Relaxed point defects in BaBiO2Cl (Cmcm)

Each is one defect in a periodic cell, named by the atoms that it adds and removes. Nearby atoms may have rearranged, and its site needn't be the most stable one. Unless it was free, the lattice is the bulk crystal's, which may come from another functional.

O in place of one Bi atom (Ba12Bi11Cl12O25, charge -1), loosely relaxed in r2SCAN:
60
Lattice="0 0 -11.4259 8.8774 -6.5344 -5.7129 -8.8774 -6.5344 -5.7129" pbc="T T T"
Cl -0.01 -9.686 -18.556
O 4.326 -6.561 -17.133
O 7.47 -6.574 -16.908
Bi 0.002 -12.076 -15.707
Cl -2.96 -9.864 -15.71
Cl 2.91 -9.856 -15.707
Ba 5.796 -8.27 -15.708
Ba 0.005 -8.097 -15.71
Ba -5.984 -8.006 -15.709
O 8.043 -5.942 -15.714
Bi 2.983 -5.559 -15.71
Bi -2.923 -5.494 -15.712
O 7.472 -6.563 -14.513
O 4.325 -6.567 -14.289
O -4.261 -6.46 -14.289
O -1.59 -6.513 -14.286
O 1.642 -6.532 -14.272
O -7.354 -6.639 -14.11
Cl -0.009 -9.687 -12.864
Bi -2.962 -7.495 -12.878
Ba -5.973 -4.951 -12.902
Ba 5.956 -4.925 -12.936
Cl 2.97 -3.3 -12.878
Cl -2.967 -3.219 -12.87
Bi 2.977 -7.519 -12.83
Ba 0.011 -4.965 -12.846
O 7.554 -6.462 -11.52
O -7.537 -6.566 -11.365
O -1.61 -6.551 -11.425
O -4.298 -6.523 -11.435
O 1.627 -6.538 -11.41
O 4.317 -6.474 -11.441
Cl -3.023 -9.734 -10
Cl 3.077 -9.706 -9.997
Ba 0.013 -8.173 -9.999
Ba -5.906 -8.103 -9.995
Ba 5.98 -8.014 -9.996
Bi -2.954 -5.567 -9.999
Bi 2.965 -5.517 -9.996
Cl -0.022 -3.37 -9.997
O -7.534 -6.565 -8.625
O -1.61 -6.558 -8.577
O -4.298 -6.516 -8.556
O 1.628 -6.536 -8.581
O 4.32 -6.478 -8.557
O 7.554 -6.461 -8.47
Bi 2.979 -7.516 -7.164
Ba 0.012 -4.967 -7.151
Bi 0.132 -0.978 -7.203
Bi -2.963 -7.497 -7.12
Ba -5.972 -4.953 -7.089
Ba 5.957 -4.925 -7.06
Cl 2.971 -3.299 -7.111
Cl -2.968 -3.221 -7.123
O -7.362 -6.629 -5.875
O -4.26 -6.47 -5.701
O -1.591 -6.51 -5.717
O 1.644 -6.538 -5.717
Cl 0.021 -3.334 -4.285
Bi 0.133 -0.977 -1.36

O in place of one Bi atom (Ba12Bi11Cl12O25, charge -3), loosely relaxed in r2SCAN:
60
Lattice="0 0 -11.4259 8.8774 -6.5344 -5.7129 -8.8774 -6.5344 -5.7129" pbc="T T T"
Cl 0.022 -9.622 -18.582
O 7.151 -7.133 -17.564
O 1.582 -6.53 -17.132
O 4.242 -6.503 -17.098
O 7.241 -6.034 -16.555
Bi 0.111 -11.934 -15.697
Cl -2.942 -9.797 -15.722
Cl 2.995 -9.782 -15.684
Ba -0.004 -8.099 -15.709
Ba -6.096 -8.02 -15.723
Bi -2.968 -5.525 -15.718
Bi 2.929 -5.511 -15.699
Ba 5.985 -8.076 -15.58
O -4.286 -6.538 -14.314
O -1.602 -6.518 -14.287
O 1.609 -6.539 -14.27
O 4.273 -6.436 -14.253
O -7.403 -6.729 -14.084
O 7.336 -6.902 -13.889
Ba -6.01 -4.989 -12.961
Bi -2.957 -7.505 -12.877
Ba 6.105 -5.008 -12.929
Cl -2.978 -3.395 -12.937
Cl 2.999 -3.29 -12.894
Cl 0.048 -9.575 -12.838
Bi 3.007 -7.484 -12.837
Ba 0.011 -4.964 -12.843
O -4.28 -6.5 -11.455
O -1.597 -6.541 -11.423
O 1.671 -6.509 -11.404
O 4.368 -6.511 -11.401
O -7.467 -6.412 -11.367
O 7.642 -6.422 -11.282
Ba -5.914 -8.055 -10.054
Cl 3.04 -9.702 -10.005
Cl -2.996 -9.626 -9.96
Ba 0.029 -8.122 -9.991
Bi -2.948 -5.531 -10.009
Bi 3.034 -5.531 -9.969
Cl 0.02 -3.462 -9.991
Ba 6.063 -7.993 -9.943
O -7.425 -6.497 -8.662
O -4.297 -6.494 -8.576
O -1.61 -6.536 -8.577
O 1.659 -6.521 -8.56
O 4.346 -6.537 -8.536
O 7.699 -6.371 -8.545
Bi -2.987 -7.505 -7.144
Bi 2.986 -7.51 -7.105
Ba -6.017 -4.973 -7.069
Ba 0.002 -4.96 -7.141
Cl 3.038 -3.34 -7.122
Bi 0.07 -1.04 -7.09
Ba 6.026 -4.967 -7.023
Cl -3.004 -3.385 -7.022
O -7.508 -6.651 -5.899
O -4.311 -6.513 -5.713
O -1.624 -6.529 -5.719
Cl 0.019 -3.438 -4.274
Bi 0.139 -1.051 -1.525

O in place of one Bi atom (Ba12Bi11Cl12O25, charge -5), loosely relaxed in r2SCAN:
60
Lattice="0 0 -11.4259 8.8774 -6.5344 -5.7129 -8.8774 -6.5344 -5.7129" pbc="T T T"
Cl 0.142 -9.582 -18.6
O -4.232 -6.596 -17.172
O -1.534 -6.648 -17.173
Ba -6.009 -8.039 -15.768
Bi -2.867 -5.569 -15.789
Bi 2.871 -5.361 -15.81
Bi 0.103 -11.915 -15.715
Cl 3.118 -9.778 -15.674
Cl -2.871 -9.72 -15.69
Ba 0.145 -8.083 -15.686
Ba 6.085 -7.877 -15.473
O -4.213 -6.512 -14.358
O 1.616 -6.363 -14.419
O 4.304 -6.082 -14.415
O -1.537 -6.551 -14.324
O 7.675 -6.281 -14.277
O -7.2 -6.68 -14.123
Ba -5.896 -4.939 -12.975
Cl -2.932 -3.35 -13.015
Cl 2.976 -3.17 -12.975
Cl 0.052 -9.7 -12.862
Bi -2.924 -7.528 -12.926
Bi 3.441 -7.322 -12.868
Ba 0.082 -4.964 -12.891
Ba 6.11 -4.88 -12.943
O 5.48 -7.83 -12.804
O -1.573 -6.57 -11.493
O -4.272 -6.543 -11.503
O -7.469 -6.344 -11.437
O 7.658 -6.264 -11.416
O 4.282 -6.023 -11.351
O 1.594 -6.372 -11.321
Ba 5.995 -7.896 -10.265
Cl -2.962 -9.666 -10.11
Cl 3.114 -9.718 -10.115
Ba 0.122 -8.134 -10.093
Ba -5.987 -8.032 -10.104
Bi -2.922 -5.599 -10.031
Cl -0.064 -3.372 -10.002
Bi 2.854 -5.371 -9.931
O -1.563 -6.661 -8.66
O -7.48 -6.479 -8.677
O 7.62 -6.397 -8.673
O -4.274 -6.63 -8.642
O 4.302 -6.445 -8.608
O 1.642 -6.606 -8.548
Cl -2.868 -4.056 -7.258
Bi 0.038 -0.796 -7.292
Bi -2.924 -7.575 -7.188
Bi 3.072 -7.502 -7.152
Ba 0.041 -5.03 -7.196
Cl 2.998 -3.258 -7.162
Ba -5.963 -5.05 -7.119
Ba 6.053 -5.022 -7.1
O 7.352 -6.777 -5.945
O -7.397 -6.697 -5.926
O 1.64 -6.559 -5.79
O 4.284 -6.437 -5.707
Cl -0.055 -3.352 -4.403
Bi -0.004 -0.991 -1.424

O in place of one Bi atom (Ba12Bi11Cl12O25, charge -2, atomic moments summing to 0.9 μB), loosely relaxed in r2SCAN:
60
Lattice="0 0 -11.4259 8.8774 -6.5344 -5.7129 -8.8774 -6.5344 -5.7129" pbc="T T T"
Cl 0.001 -9.648 -18.558
O 7.359 -6.973 -17.301
O 1.621 -6.535 -17.128
O 4.301 -6.514 -17.094
O 7.407 -5.94 -16.349
Bi 0.039 -12.019 -15.714
Cl -2.953 -9.847 -15.688
Cl 2.947 -9.814 -15.699
Ba -0.005 -8.1 -15.703
Ba -6.041 -8.02 -15.726
Bi -2.949 -5.507 -15.724
Bi 2.944 -5.521 -15.691
Ba 5.868 -8.163 -15.562
O -4.277 -6.503 -14.317
O -1.602 -6.507 -14.286
O 1.605 -6.529 -14.267
O 4.268 -6.492 -14.254
O 7.356 -6.811 -14.068
O -7.392 -6.703 -14.127
Ba -6.015 -4.976 -12.958
Bi -2.963 -7.494 -12.884
Ba 6.043 -5 -12.922
Cl -2.968 -3.277 -12.858
Cl 2.986 -3.283 -12.908
Cl 0.002 -9.635 -12.844
Bi 2.966 -7.499 -12.821
Ba 0.001 -4.958 -12.839
O -4.291 -6.489 -11.465
O -1.607 -6.547 -11.421
O 1.636 -6.511 -11.4
O 4.331 -6.516 -11.406
O -7.523 -6.447 -11.402
O 7.573 -6.476 -11.34
Ba -5.907 -8.072 -10.089
Cl -3.007 -9.671 -9.988
Cl 3.048 -9.703 -10.007
Ba 0.017 -8.142 -9.985
Ba 6.017 -8.033 -9.958
Bi -2.951 -5.546 -10.008
Bi 3.005 -5.525 -9.974
Cl 0.005 -3.424 -9.993
O -7.45 -6.545 -8.69
O -4.297 -6.518 -8.584
O -1.607 -6.536 -8.571
O 1.66 -6.534 -8.56
O 4.35 -6.499 -8.531
O 7.643 -6.461 -8.477
Bi 0.06 -1.016 -7.183
Bi -2.974 -7.506 -7.141
Bi 3.001 -7.506 -7.116
Ba -5.992 -4.965 -7.099
Ba 0.015 -4.959 -7.141
Ba 5.986 -4.949 -7.058
Cl -3.003 -3.343 -7.06
Cl 3.041 -3.343 -7.139
O -7.427 -6.653 -5.921
O -4.285 -6.489 -5.72
O -1.609 -6.522 -5.716
Cl 0.029 -3.395 -4.279
Bi 0.224 -1.071 -1.523

O in place of one Bi atom (Ba12Bi11Cl12O25, charge -4, atomic moments summing to 0.8 μB), loosely relaxed in r2SCAN:
60
Lattice="0 0 -11.4259 8.8774 -6.5344 -5.7129 -8.8774 -6.5344 -5.7129" pbc="T T T"
Cl 0.124 -9.56 -18.608
O -1.543 -6.576 -17.174
Bi -2.879 -5.536 -15.763
Bi 2.935 -5.411 -15.777
Bi 0.075 -11.927 -15.737
Cl 3.082 -9.759 -15.693
Cl -2.894 -9.726 -15.715
Ba 0.106 -8.076 -15.717
Ba -6.005 -8.026 -15.747
Ba 6.105 -7.91 -15.594
O 1.668 -6.439 -14.369
O 4.336 -6.229 -14.357
O -4.215 -6.496 -14.334
O -1.537 -6.53 -14.318
O 7.575 -6.334 -14.261
O -7.256 -6.661 -14.134
Ba -5.929 -4.946 -12.964
Ba 6.102 -4.815 -12.967
Cl -2.937 -3.327 -12.968
Cl 3.004 -3.222 -12.962
Cl 0.051 -9.647 -12.87
Bi -2.92 -7.51 -12.91
Bi 3.241 -7.385 -12.892
Ba 0.076 -4.951 -12.894
O 5.517 -8.062 -12.833
O -4.268 -6.524 -11.483
O -1.573 -6.528 -11.476
O -7.504 -6.379 -11.434
O 1.673 -6.448 -11.4
O 7.608 -6.279 -11.441
O 4.35 -6.209 -11.44
Ba 6.032 -7.945 -10.176
Cl -2.97 -9.655 -10.092
Cl 3.104 -9.685 -10.083
Ba 0.092 -8.107 -10.066
Ba -5.982 -8.016 -10.081
Bi -2.935 -5.551 -10.032
Bi 2.954 -5.429 -9.996
Cl -0.001 -3.403 -10.027
O -7.492 -6.452 -8.673
O 7.612 -6.417 -8.689
O -4.279 -6.564 -8.62
O -1.574 -6.582 -8.638
O 1.665 -6.536 -8.583
O 4.34 -6.462 -8.622
Bi 0.002 -0.81 -7.3
Bi -2.931 -7.514 -7.177
Bi 3.057 -7.476 -7.165
Ba 0.047 -4.978 -7.192
Cl -2.904 -3.897 -7.197
Cl 3.01 -3.288 -7.158
Ba -5.99 -5.025 -7.101
Ba 6.077 -4.991 -7.115
O 7.391 -6.738 -5.968
O -7.374 -6.718 -5.933
O 1.65 -6.519 -5.775
O -4.234 -6.547 -5.729
O 4.31 -6.442 -5.719
Cl 0.005 -3.379 -4.367
Bi 0.02 -0.995 -1.438

O in place of one Bi atom (Ba12Bi11Cl12O25, charge +2, atomic moments summing to 0.9 μB), loosely relaxed in r2SCAN:
60
Lattice="0 0 -11.4259 8.8774 -6.5344 -5.7129 -8.8774 -6.5344 -5.7129" pbc="T T T"
O -0.002 -12.756 -20.73
Cl -0.001 -9.896 -18.54
O -4.254 -6.576 -17.142
O 4.254 -6.565 -17.144
Bi 0.005 -11.929 -15.894
Ba -5.898 -8.167 -15.838
Ba 5.892 -8.169 -15.836
Cl -2.955 -9.866 -15.745
Cl 2.952 -9.868 -15.748
Ba -0.002 -8.083 -15.717
Bi -2.959 -5.571 -15.708
Bi 2.956 -5.568 -15.707
O -7.764 -6.552 -14.307
O -1.646 -6.572 -14.285
O 1.645 -6.569 -14.279
O -4.355 -6.548 -14.299
O 4.353 -6.547 -14.301
O 7.763 -6.543 -14.296
Bi -3.006 -7.534 -12.859
Bi 3.007 -7.532 -12.858
Ba -5.852 -4.922 -12.875
Ba 5.853 -4.92 -12.872
Cl -2.971 -3.326 -12.88
Cl 2.964 -3.322 -12.881
Cl -0.003 -10.176 -12.827
Ba 0 -4.975 -12.846
Bi 0.001 -12.988 -12.749
O -7.525 -6.599 -11.455
O -1.605 -6.607 -11.449
O 1.605 -6.614 -11.444
O 7.529 -6.6 -11.448
O -4.293 -6.513 -11.421
O 4.294 -6.505 -11.422
Cl -3.038 -9.813 -9.984
Cl 3.042 -9.807 -9.984
Ba -0.002 -8.259 -10.013
Bi -2.88 -5.58 -10.016
Bi 2.879 -5.58 -10.014
Cl 0 -3.216 -9.993
Ba -5.855 -8.073 -9.894
Ba 5.858 -8.073 -9.892
O -7.537 -6.279 -8.664
O 7.54 -6.264 -8.662
O -1.568 -6.609 -8.6
O 1.571 -6.609 -8.594
O 4.234 -6.522 -8.553
O -4.232 -6.519 -8.549
Ba 0.002 -5.033 -7.198
Bi -2.899 -7.552 -7.148
Bi 2.902 -7.552 -7.146
Ba -5.649 -4.838 -7.122
Ba 5.651 -4.839 -7.122
Cl -2.805 -3.055 -7.123
Cl 2.802 -3.056 -7.125
Bi -0.001 -1.279 -6.783
O 7.274 -6.565 -5.864
O -7.28 -6.537 -5.853
O -1.593 -6.535 -5.726
O 1.593 -6.542 -5.721
Cl 0 -3.092 -4.364

Cl in place of one O atom (Ba12Bi12Cl13O23, charge +1), loosely relaxed in r2SCAN:
60
Lattice="0 0 -11.4259 8.8774 -6.5344 -5.7129 -8.8774 -6.5344 -5.7129" pbc="T T T"
Bi -0.217 -12.004 -21.224
Cl -0.023 -9.832 -18.592
O -4.267 -6.538 -17.141
O 1.633 -6.54 -17.138
Bi -0.03 -12.048 -15.756
Cl 2.967 -9.806 -15.838
Cl -2.893 -9.871 -15.683
Ba 0.009 -8.102 -15.713
Ba 5.894 -8.122 -15.73
Bi -2.949 -5.551 -15.716
Bi 2.964 -5.537 -15.716
Ba -5.71 -8.331 -15.512
O -4.28 -6.557 -14.271
O -7.649 -6.534 -14.279
O -1.611 -6.54 -14.282
O 1.603 -6.511 -14.286
O 4.281 -6.544 -14.291
O 7.41 -6.554 -14.212
Cl 0.047 -9.782 -12.864
Bi 2.923 -7.506 -12.867
Ba -5.92 -4.988 -12.896
Ba 0.009 -4.951 -12.853
Cl -2.91 -3.162 -12.88
Bi -2.919 -7.532 -12.84
Ba 5.833 -4.939 -12.81
Cl 2.955 -3.202 -12.812
O -7.548 -6.529 -11.427
O -4.272 -6.538 -11.428
O -1.589 -6.533 -11.43
O 1.595 -6.539 -11.424
O 4.257 -6.53 -11.43
O 7.513 -6.535 -11.424
Cl -2.914 -9.903 -9.978
Cl 2.962 -9.858 -10.044
Ba -5.918 -8.082 -9.961
Ba 0.008 -8.119 -10
Ba 5.834 -8.127 -10.044
Bi 2.921 -5.557 -9.99
Bi -2.919 -5.541 -10.018
Cl 0.046 -3.281 -9.989
O 1.605 -6.553 -8.564
O -7.644 -6.537 -8.582
O -4.278 -6.515 -8.584
O -1.608 -6.53 -8.577
O 4.282 -6.525 -8.572
O 7.416 -6.519 -8.637
Ba -5.699 -4.736 -7.353
Cl -2.888 -3.191 -7.173
Bi -2.945 -7.519 -7.14
Bi 2.967 -7.529 -7.141
Ba 0.012 -4.968 -7.14
Ba 5.897 -4.945 -7.131
Bi -0.031 -1.013 -7.098
Cl 2.964 -3.261 -7.024
Cl -7.224 -6.512 -5.713
O -1.594 -6.53 -5.716
O 4.311 -6.528 -5.718
O 7.618 -6.534 -5.712
Cl -0.02 -3.232 -4.26
Bi -0.207 -1.058 -1.624

Cl in place of one Ba atom (Ba11Bi12Cl13O24, charge +1), loosely relaxed in r2SCAN:
60
Lattice="0 0 -11.4259 8.8774 -6.5344 -5.7129 -8.8774 -6.5344 -5.7129" pbc="T T T"
Bi -0.001 -11.987 -21.426
Cl 0 -9.863 -18.384
O -1.657 -6.62 -17.059
O 1.651 -6.629 -17.059
Ba -6.008 -8.113 -15.771
Ba 6.007 -8.112 -15.772
Bi -0.003 -12.087 -15.735
Cl -3.062 -9.87 -15.701
Cl 3.067 -9.862 -15.702
Ba -0.006 -8.152 -15.672
Bi -3.018 -5.589 -15.714
Bi 3.009 -5.586 -15.719
O -4.318 -6.704 -14.314
O 4.314 -6.7 -14.32
O -7.539 -6.496 -14.309
O 7.537 -6.491 -14.304
O -1.641 -6.496 -14.148
O 1.638 -6.497 -14.15
Cl -0.002 -9.824 -12.97
Bi -2.975 -7.654 -12.958
Bi 2.976 -7.654 -12.966
Ba -0.001 -4.777 -12.994
Ba -5.906 -4.991 -12.877
Ba 5.905 -4.987 -12.877
Cl -2.913 -3.24 -12.891
Cl 2.91 -3.24 -12.89
O -7.524 -6.546 -11.452
O -4.008 -6.536 -11.452
O 4.005 -6.536 -11.457
O 7.52 -6.554 -11.448
O 1.263 -6.641 -11.25
O -1.273 -6.633 -11.249
Cl -0.004 -7.12 -10.42
Cl -3.216 -9.969 -9.968
Cl 3.215 -9.974 -9.977
Ba -5.922 -8.108 -10.021
Ba 5.921 -8.112 -10.019
Cl 0.001 -3.424 -10.022
Bi -3.044 -5.457 -9.824
Bi 3.043 -5.461 -9.827
O -7.538 -6.551 -8.593
O -4.393 -6.497 -8.574
O 4.392 -6.499 -8.58
O 7.535 -6.549 -8.587
O -1.739 -6.425 -8.464
O 1.737 -6.423 -8.463
Cl -3.01 -3.223 -7.189
Cl 3.011 -3.224 -7.187
Bi -0.001 -0.965 -7.182
Bi -2.993 -7.555 -7.127
Bi 2.992 -7.552 -7.128
Ba -0.003 -5.029 -7.096
Ba -5.986 -4.946 -7.115
Ba 5.985 -4.945 -7.113
O -7.557 -6.491 -5.72
O -4.337 -6.545 -5.739
O 4.332 -6.536 -5.742
O 7.556 -6.497 -5.716
Cl -0.003 -3.294 -4.351
Bi -0.001 -0.96 -1.435

Cl in place of one Ba atom (Ba11Bi12Cl13O24, charge -1), loosely relaxed in r2SCAN:
60
Lattice="0 0 -11.4259 8.8774 -6.5344 -5.7129 -8.8774 -6.5344 -5.7129" pbc="T T T"
Bi 0.018 -11.996 -21.447
Cl -0.021 -9.885 -18.425
O -1.583 -6.604 -17.111
O 1.607 -6.614 -17.021
Ba 5.971 -8.097 -15.78
Bi -0.033 -12.106 -15.728
Cl -3.056 -9.915 -15.734
Cl 2.956 -9.782 -15.703
Ba -0.025 -8.152 -15.664
Ba -5.902 -8.055 -15.715
Bi -2.922 -5.58 -15.704
Bi 2.956 -5.586 -15.677
O 4.302 -6.681 -14.325
O -1.578 -6.555 -14.257
O -7.541 -6.497 -14.304
O -4.257 -6.545 -14.253
O 7.54 -6.483 -14.324
O 1.638 -6.531 -14.109
Cl -0.01 -10.031 -13.098
Bi 3.004 -7.645 -12.9
Ba 5.905 -4.97 -12.881
Cl -2.953 -3.155 -12.882
Bi -2.931 -7.47 -12.759
Ba -5.937 -4.962 -12.848
Ba -0.045 -4.943 -12.801
Cl 2.911 -3.267 -12.825
O 7.49 -6.569 -11.461
O 4.157 -6.517 -11.484
O -1.776 -6.226 -11.471
O -7.57 -6.566 -11.447
O -4.399 -6.547 -11.401
O 1.503 -6.717 -11.201
Cl 0.585 -7.933 -10.444
Cl 3.29 -10.086 -10.003
Cl -3.201 -10.023 -9.995
Ba -5.954 -8.145 -10.009
Ba 5.915 -8.134 -10.024
Bi -3.096 -5.452 -9.969
Cl 0.021 -3.256 -9.983
Bi 3.03 -5.473 -9.883
O -7.556 -6.567 -8.588
O -4.387 -6.593 -8.588
O 7.515 -6.586 -8.587
O 4.364 -6.529 -8.617
O -1.759 -6.254 -8.483
O 1.759 -6.209 -8.354
Bi -2.913 -7.501 -7.207
Ba -5.923 -5.001 -7.158
Ba 5.95 -4.933 -7.152
Cl 2.976 -3.191 -7.177
Cl -3.015 -3.104 -7.179
Bi -0.018 -0.972 -7.189
Bi 2.927 -7.489 -7.132
Ba -0.045 -4.945 -7.096
O 4.283 -6.503 -5.753
O -4.253 -6.559 -5.737
O -7.534 -6.514 -5.716
O 7.553 -6.486 -5.728
Cl -0.011 -3.334 -4.249
Bi -0.003 -0.98 -1.429

Cl in place of one Ba atom (Ba11Bi12Cl13O24, charge -3), loosely relaxed in r2SCAN:
60
Lattice="0 0 -11.4259 8.8774 -6.5344 -5.7129 -8.8774 -6.5344 -5.7129" pbc="T T T"
Bi -0.004 -11.966 -21.422
Cl -0.007 -10.042 -18.205
O -1.573 -6.567 -17.156
O 1.566 -6.579 -17.15
Bi -0.002 -12.106 -15.711
Cl -2.979 -9.806 -15.709
Cl 2.979 -9.811 -15.713
Ba -0.005 -8.126 -15.713
Ba -5.903 -8.031 -15.712
Ba 5.897 -8.032 -15.709
Bi -2.903 -5.575 -15.712
Bi 2.895 -5.578 -15.709
O -1.572 -6.574 -14.274
O 1.565 -6.575 -14.269
O -7.512 -6.513 -14.259
O 4.234 -6.546 -14.253
O -4.239 -6.544 -14.249
O 7.508 -6.513 -14.249
Cl -0.004 -10.043 -13.225
Bi -2.899 -7.474 -12.759
Bi 2.895 -7.469 -12.755
Ba -5.936 -4.961 -12.847
Ba 5.932 -4.964 -12.843
Ba 0.001 -4.939 -12.813
Cl -2.964 -3.144 -12.829
Cl 2.958 -3.144 -12.833
O -1.768 -6.202 -11.494
O 1.763 -6.207 -11.485
O -7.532 -6.577 -11.433
O 7.532 -6.591 -11.424
O -4.384 -6.55 -11.4
O 4.383 -6.545 -11.402
Cl -3.388 -10.11 -9.992
Cl 3.394 -10.114 -10.001
Cl 0.014 -9.003 -10.007
Ba -5.95 -8.134 -9.998
Ba 5.946 -8.134 -9.995
Bi -3.092 -5.418 -9.999
Bi 3.091 -5.415 -9.999
Cl -0.002 -3.178 -9.999
O -7.534 -6.585 -8.571
O 7.531 -6.582 -8.563
O -4.384 -6.546 -8.591
O 4.384 -6.545 -8.596
O -1.763 -6.216 -8.516
O 1.767 -6.199 -8.503
Bi -2.9 -7.475 -7.24
Bi 2.898 -7.47 -7.24
Ba -5.936 -4.962 -7.151
Ba -0.003 -4.939 -7.186
Cl -2.962 -3.149 -7.163
Cl 2.96 -3.145 -7.164
Bi 0.001 -0.986 -7.166
Ba 5.934 -4.963 -7.149
O -7.514 -6.505 -5.743
O -4.239 -6.548 -5.743
O 4.234 -6.54 -5.746
O 7.508 -6.518 -5.738
Cl 0.002 -3.339 -4.286
Bi -0.001 -0.985 -1.404

Cl in place of one Ba atom (Ba11Bi12Cl13O24, charge -2, atomic moments summing to 0.8 μB), loosely relaxed in r2SCAN:
60
Lattice="0 0 -11.4259 8.8774 -6.5344 -5.7129 -8.8774 -6.5344 -5.7129" pbc="T T T"
Bi -0.002 -12.063 -21.424
Cl -0.004 -10.034 -18.188
O 1.584 -6.564 -17.148
Bi -0.002 -12.079 -15.711
Cl -2.994 -9.808 -15.709
Cl 2.994 -9.812 -15.713
Ba -5.868 -8.052 -15.711
Ba -0.004 -8.096 -15.712
Ba 5.863 -8.052 -15.709
Bi -2.915 -5.559 -15.712
Bi 2.908 -5.561 -15.71
O -1.588 -6.558 -14.276
O 1.583 -6.559 -14.269
O -7.529 -6.474 -14.279
O -4.257 -6.529 -14.253
O 4.253 -6.531 -14.257
O 7.528 -6.471 -14.271
Cl -0.003 -10.033 -13.237
Bi -2.913 -7.477 -12.777
Bi 2.911 -7.478 -12.774
Ba 0.001 -4.957 -12.807
Ba -5.903 -4.929 -12.838
Ba 5.902 -4.93 -12.836
Cl -2.934 -3.13 -12.826
Cl 2.929 -3.135 -12.829
O -1.732 -6.279 -11.479
O 1.728 -6.29 -11.469
O -7.53 -6.559 -11.439
O 7.529 -6.571 -11.431
O -4.369 -6.534 -11.406
O 4.367 -6.529 -11.409
Cl -3.378 -10.079 -9.995
Cl 3.379 -10.081 -10.001
Cl 0.002 -9.348 -10.001
Ba -5.932 -8.119 -9.999
Ba 5.927 -8.119 -9.996
Bi -3.044 -5.447 -9.998
Bi 3.041 -5.445 -9.998
Cl -0.002 -3.13 -9.999
O -7.532 -6.567 -8.564
O 7.527 -6.562 -8.557
O -4.369 -6.531 -8.586
O 4.368 -6.529 -8.59
O -1.729 -6.294 -8.531
O 1.732 -6.279 -8.519
Bi -2.913 -7.479 -7.223
Bi 2.913 -7.476 -7.221
Ba -0.003 -4.958 -7.192
Ba -5.904 -4.93 -7.16
Ba 5.903 -4.929 -7.159
Cl -2.932 -3.135 -7.166
Cl 2.93 -3.135 -7.169
Bi 0 -0.972 -7.128
O -1.589 -6.553 -5.729
O -7.531 -6.468 -5.725
O -4.257 -6.535 -5.739
O 4.253 -6.526 -5.742
O 7.526 -6.478 -5.718
Cl 0.001 -3.29 -4.287
Bi -0.002 -0.973 -1.442

Cl in place of one Bi atom (Ba12Bi11Cl13O24, charge -2), loosely relaxed in r2SCAN:
60
Lattice="0 0 -11.4259 8.8774 -6.5344 -5.7129 -8.8774 -6.5344 -5.7129" pbc="T T T"
Cl -0.082 -12.68 -21.394
Cl 0.023 -9.622 -18.562
O 7.043 -7.169 -17.685
O 4.276 -6.523 -17.056
Ba -6.051 -8.028 -15.777
Bi 0.021 -11.92 -15.72
Cl -3.012 -9.78 -15.693
Cl 3.03 -9.774 -15.713
Ba 0.002 -8.064 -15.711
Ba 6.021 -8.047 -15.677
Bi -2.971 -5.502 -15.722
Bi 2.965 -5.497 -15.688
O -4.279 -6.539 -14.354
O -1.608 -6.511 -14.297
O 1.647 -6.528 -14.263
O 4.344 -6.446 -14.238
O 7.708 -6.348 -14.145
O -7.096 -7.076 -13.812
Cl -0.015 -9.617 -12.86
Bi -2.972 -7.519 -12.898
Ba -5.993 -5.016 -12.94
Cl -3.037 -3.518 -12.942
Cl 2.977 -3.248 -12.885
Bi 3.019 -7.471 -12.83
Ba -0.001 -4.975 -12.846
Ba 5.986 -4.87 -12.836
O -4.304 -6.529 -11.457
O -1.616 -6.567 -11.434
O 1.642 -6.53 -11.4
O 4.329 -6.468 -11.387
O 7.527 -6.396 -11.404
O -7.573 -6.458 -11.328
Cl -3.009 -9.75 -9.975
Cl 3.022 -9.733 -10.005
Ba 0.004 -8.157 -9.996
Ba -5.956 -8.037 -10.008
Ba 5.976 -8.017 -9.956
Bi -2.96 -5.532 -10.042
Cl -0.005 -3.421 -9.996
Bi 2.963 -5.523 -9.948
O 7.601 -6.405 -8.675
O 1.621 -6.562 -8.557
O -4.319 -6.471 -8.592
O -1.634 -6.533 -8.591
O -7.498 -6.389 -8.623
O 4.308 -6.507 -8.526
Bi -3.01 -7.474 -7.155
Bi 2.977 -7.51 -7.094
Ba 0.002 -4.971 -7.149
Ba -6.011 -4.889 -7.134
Cl 3.031 -3.462 -7.058
Cl -2.977 -3.228 -7.104
Ba 6.018 -5.028 -7.036
Bi 0.065 -1.007 -7.045
O -7.739 -6.382 -5.863
O -4.341 -6.454 -5.751
O -1.645 -6.518 -5.728
O 1.609 -6.505 -5.698
Cl 0 -3.379 -4.292
Bi -0.05 -1.005 -1.533
